Relaxed structures from a DFT study of one Rh atom on free-standing monolayer h-BN with a single B vacancy, at 6% biaxial tension

They can include metastable forms and reference structures, such as a clean host or a free molecule. Learned potentials proposed many of the starting structures, and made any amorphous part.

A slab (B35N36Rh, net moment 2 μB), relaxed in r2SCAN+rVV10:
72
Lattice="15.8962 0 0 -7.9481 13.7665 0 0 0 14" pbc="T T F"
B 7.947 0.001 6.573
N 2.664 1.539 6.621
N 5.311 1.532 6.584
N 7.947 1.531 6.576
N 10.583 1.532 6.584
N 13.23 1.539 6.621
B 3.983 2.301 6.596
B 6.627 2.298 6.579
B 9.267 2.298 6.579
B 11.91 2.301 6.596
B -1.35 2.382 6.619
B 1.347 2.382 6.619
N 3.981 3.835 6.584
N 6.625 3.826 6.58
N 9.268 3.826 6.58
N 11.913 3.835 6.584
N -1.346 3.89 6.577
N 1.343 3.89 6.577
B -2.667 4.621 6.575
B -0.001 4.633 6.575
B 2.664 4.621 6.575
B 5.302 4.591 6.579
B 7.947 4.589 6.579
B 10.591 4.591 6.579
N -2.656 6.136 6.571
N -0.001 6.144 6.57
N 2.653 6.136 6.572
N 5.299 6.118 6.576
N 7.947 6.115 6.58
N 10.595 6.118 6.576
B -1.328 6.896 6.569
B 1.325 6.896 6.569
B 3.973 6.883 6.573
B 6.623 6.878 6.579
B 9.271 6.878 6.579
B 11.92 6.883 6.573
N -3.963 8.4 6.571
N -1.322 8.415 6.569
N 1.32 8.415 6.569
N 3.961 8.4 6.571
N 6.617 8.401 6.584
N 9.277 8.401 6.584
B -5.28 9.148 6.574
B 5.278 9.148 6.575
B -2.641 9.17 6.569
B -0.001 9.178 6.568
B 2.638 9.17 6.569
B 7.947 9.166 6.596
N -5.253 10.657 6.576
N -2.629 10.695 6.57
N -0.001 10.703 6.568
N 2.626 10.695 6.57
N 5.25 10.657 6.576
N 7.947 10.689 6.62
B -6.561 11.408 6.619
B 6.558 11.408 6.619
B -3.937 11.45 6.574
B -1.314 11.468 6.569
B 1.311 11.468 6.569
B 3.935 11.45 6.575
N -3.908 12.986 6.576
N -1.308 12.998 6.571
N 1.306 12.998 6.571
N 3.906 12.986 6.576
B -5.212 13.744 6.619
B 5.21 13.744 6.619
B -2.615 13.765 6.575
B 2.612 13.765 6.575
N -0.001 1.778 6.695
N -6.41 12.878 6.695
N 6.407 12.878 6.695
Rh -0.001 0 7.432
